Relaxed surfaces of Cu2ZnSnTe2Se2 (P1)

Miller indices refer to the conventional cell with roughly a = 5.9 Å, b = 5.9 Å, c = 7.2 Å, alpha = 65.9°, beta = 65.9°, gamma = 90.0°. A slab's termination, or an adsorbate's site, needn't be the most stable one. Unless it was free, the lattice is the bulk crystal's, which may come from another functional.

A (101) slab (6 Cu, 6 Se, 3 Sn, 6 Te and 3 Zn atoms), relaxed in r2SCAN with the first 11 atoms held:
24
Lattice="5.9093 0 0 2.945 6.5877 0 0 0 29.6448" pbc="T T F"
Te 1.59 2.042 11.34
Cu 3.081 0.021 11.912
Te 4.475 4.62 12.436
Zn 5.886 2.592 13.37
Se 4.313 0.753 13.869
Sn 2.812 5.293 14.568
Se 7.308 3.224 15.298
Cu 2.94 1.417 15.752
Te 4.533 6.011 16.636
Cu 6.025 3.99 17.209
Te 4.474 2.001 17.732
Te 1.434 0.566 7.121
Se 4.313 3.336 8.498
Zn 5.515 5.412 8.61
Sn 5.804 1.36 9.202
Se 7.389 5.851 10.075
Cu 3.014 3.98 10.393
Zn 8.851 6.585 18.647
Se 7.279 4.71 19.167
Sn 2.874 2.69 19.907
Se 1.489 0.537 20.588
Cu 5.561 4.907 20.735
Cu 5.849 1.908 21.517
Te 4.173 3.485 22.257

A (101) slab (12 Cu, 12 Se, 6 Sn, 12 Te and 6 Zn atoms), relaxed in r2SCAN with the first 22 atoms held:
48
Lattice="7.216 0 0 2.3925 10.7895 0 0 0 30.1686" pbc="T T F"
Te 4.926 3.709 11.864
Te 2.514 9.104 11.864
Cu 3.689 1.523 12.436
Cu 8.494 6.918 12.436
Te 1.241 2.127 12.96
Te 6.045 7.522 12.96
Zn 7.182 0.012 13.894
Zn 4.77 5.406 13.894
Se 4.86 0.697 14.393
Se 2.448 6.092 14.393
Sn 1.177 3.921 15.092
Sn 5.981 9.316 15.092
Se 5.927 4.366 15.822
Se 3.515 9.761 15.822
Cu 4.906 2.221 16.276
Cu 2.494 7.616 16.276
Te 2.534 2.642 17.16
Te 7.338 8.037 17.16
Cu 1.298 0.455 17.732
Cu 6.102 5.85 17.732
Te 6.065 1.06 18.256
Te 3.653 6.454 18.256
Te 3.491 3.213 7.569
Te 8.394 8.733 7.697
Se 4.925 7.011 8.903
Se 7.186 1.842 8.959
Zn 2.338 1.515 9.095
Zn 7.334 6.948 9.226
Cu 3.104 8.473 9.272
Sn 3.627 4.867 9.711
Sn 8.368 10.55 9.839
Se 8.397 5.342 10.601
Se 5.859 10.775 10.571
Cu 7.266 3.193 10.939
Cu 4.901 8.543 10.917
Zn 7.203 9.748 19.219
Zn 2.45 4.329 19.256
Se 7.286 4.971 19.639
Se 4.864 10.376 19.643
Sn 5.97 2.84 20.435
Sn 3.689 8.165 20.496
Se 8.331 8.526 21.047
Cu 2.168 1.422 21.081
Se 3.545 3.323 21.178
Cu 6.751 6.653 21.176
Cu 8.904 10.513 21.959
Te 7.387 1.877 22.609
Te 4.9 7.247 22.698

A (011) slab (6 Cu, 6 Se, 3 Sn, 6 Te and 3 Zn atoms), relaxed in r2SCAN with the first 11 atoms held:
24
Lattice="5.9084 0 0 2.9194 6.6076 0 0 0 29.4888" pbc="T T F"
Te 7.433 5.942 11.787
Cu 5.922 1.396 12.421
Se 4.548 3.342 12.88
Cu 5.756 5.301 13.621
Se 1.443 0.587 14.205
Sn 2.976 2.607 14.829
Te 7.272 4.737 15.62
Zn 0.18 0.017 16.252
Te 4.512 1.986 17.068
Cu 5.92 4.047 17.702
Se 4.547 5.993 18.161
Se 4.256 0.713 7.357
Cu 2.854 5.877 8.037
Cu 5.445 2.259 8.644
Se 4.431 4.494 8.912
Sn 5.955 6.569 9.516
Te 1.385 2.083 10.319
Zn 3.118 3.997 10.988
Cu 2.921 1.265 18.962
Se 1.567 3.264 19.357
Sn 2.987 5.334 20.18
Zn 5.688 2.928 20.897
Te 4.317 0.755 21.033
Te 4.49 4.656 22.33

A (1-11) slab (6 Cu, 6 Se, 3 Sn, 6 Te and 3 Zn atoms), relaxed in r2SCAN with the first 8 atoms held:
24
Lattice="7.216 0 0 -0.0201 8.3553 0 0 0 22.1277" pbc="T T F"
Cu 2.473 0.097 10.56
Cu 6.061 6.163 10.567
Sn 5.96 2.162 10.721
Zn 2.337 4.07 10.737
Te 3.612 6.298 11.355
Te 0.081 8.217 11.51
Se 3.494 2.043 11.568
Se 0.015 4.284 11.557
Sn 1.168 6.304 6.665
Te 6.058 2.061 7.841
Cu 4.874 4.277 7.823
Cu 1.332 1.865 7.852
Zn 4.768 8.154 7.898
Te 2.416 4.094 8.061
Se 6.104 6.213 8.134
Se 2.424 8.22 8.132
Cu 0.087 4.222 14.035
Cu 3.633 2.017 14.051
Sn 3.603 6.279 14.161
Zn 7.179 8.328 14.206
Se 1.105 6.224 14.922
Se 4.813 0.08 14.953
Te 1.257 2.149 14.982
Te 4.941 3.995 15.085

A (1-11) slab (6 Cu, 6 Se, 3 Sn, 6 Te and 3 Zn atoms), relaxed in r2SCAN with the first 8 atoms held:
24
Lattice="7.216 0 0 -0.0201 8.3553 0 0 0 22.1277" pbc="T T F"
Cu 2.473 0.097 10.56
Cu 6.061 6.163 10.567
Sn 5.96 2.162 10.721
Zn 2.337 4.07 10.737
Te 3.612 6.298 11.355
Te 0.081 8.217 11.51
Se 3.494 2.043 11.568
Se 0.015 4.284 11.557
Sn 1.168 6.298 6.67
Cu 4.872 4.278 7.821
Cu 1.328 1.866 7.856
Te 6.05 2.058 7.851
Zn 4.76 8.152 7.911
Te 2.412 4.09 8.063
Se 6.101 6.212 8.135
Se 2.413 8.218 8.132
Cu 3.67 2.017 14.038
Cu 0.091 4.217 14.02
Sn 3.605 6.286 14.164
Zn 7.173 8.289 14.215
Te 1.264 2.131 14.878
Se 1.112 6.21 14.923
Se 4.823 0.077 14.959
Te 4.944 4.007 15.074

A (-111) slab (6 Cu, 6 Se, 3 Sn, 6 Te and 3 Zn atoms), relaxed in r2SCAN with the first 8 atoms held:
24
Lattice="7.2522 0 0 -0.0185 8.3553 0 0 0 22.1121" pbc="T T F"
Te 4.865 4.049 10.542
Se 4.893 0.116 10.629
Te 1.06 6.308 10.568
Se 1.228 2.054 10.76
Cu 7.192 0.107 11.392
Cu 3.567 1.995 11.399
Zn 0.056 4.08 11.57
Sn 3.666 6.35 11.555
Te 2.422 8.192 7.093
Te 5.899 2.097 7.162
Se 2.431 4.262 7.262
Se 6.041 6.16 7.494
Cu 4.731 4.269 7.98
Cu 1.084 6.145 7.98
Sn 1.257 2.15 8.113
Zn 4.873 8.178 8.124
Te 7.212 0.079 14.006
Te 3.706 2.301 14.013
Se 0.008 4.317 14.008
Se 3.637 6.332 14.229
Cu 5.985 6.26 14.241
Zn 2.481 0.09 14.317
Cu 2.319 4.37 14.256
Sn 6.197 2.341 15.51

A (010) slab (6 Cu, 6 Se, 3 Sn, 6 Te and 3 Zn atoms), relaxed in r2SCAN with the first 10 atoms held:
24
Lattice="5.9084 0 0 2.9209 6.5984 0 0 0 29.7222" pbc="T T F"
Cu 5.855 6.542 12.005
Se 7.285 4.629 12.428
Zn 6.022 2.649 13.199
Se 1.561 0.742 13.838
Sn 2.91 5.34 14.418
Te 4.445 3.176 15.264
Cu 2.768 1.325 15.851
Te 7.205 5.984 16.598
Cu 5.854 3.905 17.294
Se 1.375 1.992 17.717
Se 4.462 0.607 7.216
Se 1.591 3.309 8.467
Zn 6.417 5.443 8.454
Sn 5.893 1.409 9.102
Te 4.388 5.809 10.034
Cu 2.708 3.905 10.493
Te 4.294 2.028 11.329
Zn 0.083 0.05 18.476
Se 4.446 4.674 19.095
Sn 2.847 2.698 19.769
Te 4.361 0.47 20.567
Cu 6.07 4.685 20.752
Cu 5.885 2.103 21.526
Te 1.778 3.523 22.256

A (100) slab (6 Cu, 6 Se, 3 Sn, 6 Te and 3 Zn atoms), relaxed in r2SCAN with the first 10 atoms held:
24
Lattice="5.9093 0 0 2.9435 6.6181 0 0 0 29.5623" pbc="T T F"
Se 4.363 5.99 11.879
Cu 6.045 1.36 12.412
Se 7.277 3.364 13
Cu 5.904 5.269 13.597
Te 4.494 0.586 14.317
Sn 2.831 2.696 15.057
Te 4.552 4.781 15.723
Zn 5.905 0.118 16.5
Se 1.418 2.039 17.15
Cu 6.044 4.027 17.684
Se 1.774 0.809 7.439
Cu 3.056 6.079 8.095
Cu 6.262 2.128 8.715
Te 7.372 4.495 9.02
Sn 2.763 0.019 9.73
Te 4.51 2.088 10.471
Zn 2.912 4.107 11.243
Se 7.291 6.036 18.252
Cu 2.878 1.233 18.936
Te 4.395 3.257 19.482
Sn 2.849 5.434 20.354
Te 1.686 0.752 21.144
Zn 6.338 2.987 21.137
Se 7.348 4.756 22.302

A (02-1) slab (10 Cu, 10 Se, 5 Sn, 10 Te and 5 Zn atoms), relaxed in r2SCAN with the first 8 atoms held:
40
Lattice="5.9084 0 0 -0.065 16.6933 0 0 0 22.8462" pbc="T T F"
Sn 5.899 0.087 11.343
Se 1.378 6.301 11.321
Se 1.562 2.168 11.426
Zn 0.115 4.179 11.424
Cu 5.692 12.518 11.43
Cu 5.857 8.249 11.526
Te 1.3 10.442 11.524
Te 1.461 14.46 11.459
Sn 5.823 4.232 6.963
Te 1.685 2.008 7.104
Te 1.353 14.588 7.089
Se 1.655 6.248 7.221
Se 1.47 10.443 7.183
Cu 0.325 0.026 7.846
Zn 0.552 8.27 7.77
Cu 0.353 12.415 7.866
Se 4.33 0.078 9.236
Zn 2.869 14.644 9.152
Cu 2.756 6.175 9.335
Sn 2.96 10.557 9.285
Cu 2.857 2.048 9.369
Te 4.321 4.153 9.415
Te 4.42 8.163 9.372
Se 4.464 12.685 9.355
Se 4.405 8.495 13.443
Se 4.37 12.57 13.413
Te 4.438 3.983 13.548
Sn 2.893 6.353 13.495
Cu 2.681 2.072 13.618
Zn 2.942 10.591 13.633
Cu 2.87 14.428 13.6
Te 4.187 16.685 13.617
Cu 0.256 8.44 14.977
Cu 0.52 4.018 15.099
Zn 0.47 16.654 15.081
Se 1.558 14.604 15.585
Se 1.494 2.021 15.661
Te 1.338 6.291 15.761
Te 1.513 10.449 15.794
Sn 5.605 12.704 15.831

A (20-1) slab (10 Cu, 10 Se, 5 Sn, 10 Te and 5 Zn atoms), relaxed in r2SCAN with the first 8 atoms held:
40
Lattice="5.9093 0 0 -0.0238 16.7549 0 0 0 22.8335" pbc="T T F"
Se 1.368 6.281 11.337
Cu -0.005 8.277 11.305
Cu 0.136 4.193 11.409
Te 1.529 10.34 11.379
Sn 5.774 12.576 11.417
Te 1.587 14.765 11.393
Zn 5.907 0.11 11.516
Se 1.42 2.138 11.529
Sn 5.505 8.434 7.011
Te 1.57 6.324 7.102
Te 1.595 10.498 7.14
Se 1.415 2.055 7.227
Se 1.437 14.629 7.225
Cu 0.512 4.147 7.707
Zn 0.353 12.635 7.828
Cu 0.58 16.697 7.751
Cu 2.826 14.545 9.125
Sn 2.87 2.104 9.325
Te 4.523 4.375 9.327
Zn 2.864 6.537 9.342
Cu 3.022 10.426 9.28
Se 4.268 12.547 9.275
Te 4.467 16.558 9.276
Se 4.39 8.454 9.481
Te 4.423 3.974 13.412
Se 4.323 16.735 13.384
Cu 2.862 1.87 13.458
Sn 2.908 6.332 13.453
Te 4.56 8.571 13.489
Cu 3.009 14.731 13.53
Se 4.321 12.664 13.608
Zn 2.817 10.632 13.718
Cu 0.347 12.456 14.982
Zn 0.474 4.155 15.085
Cu 0.581 8.338 15.089
Se 1.523 6.262 15.625
Se 1.341 10.461 15.574
Te 1.53 14.579 15.598
Te 1.674 2.003 15.723
Sn 5.539 16.688 15.801
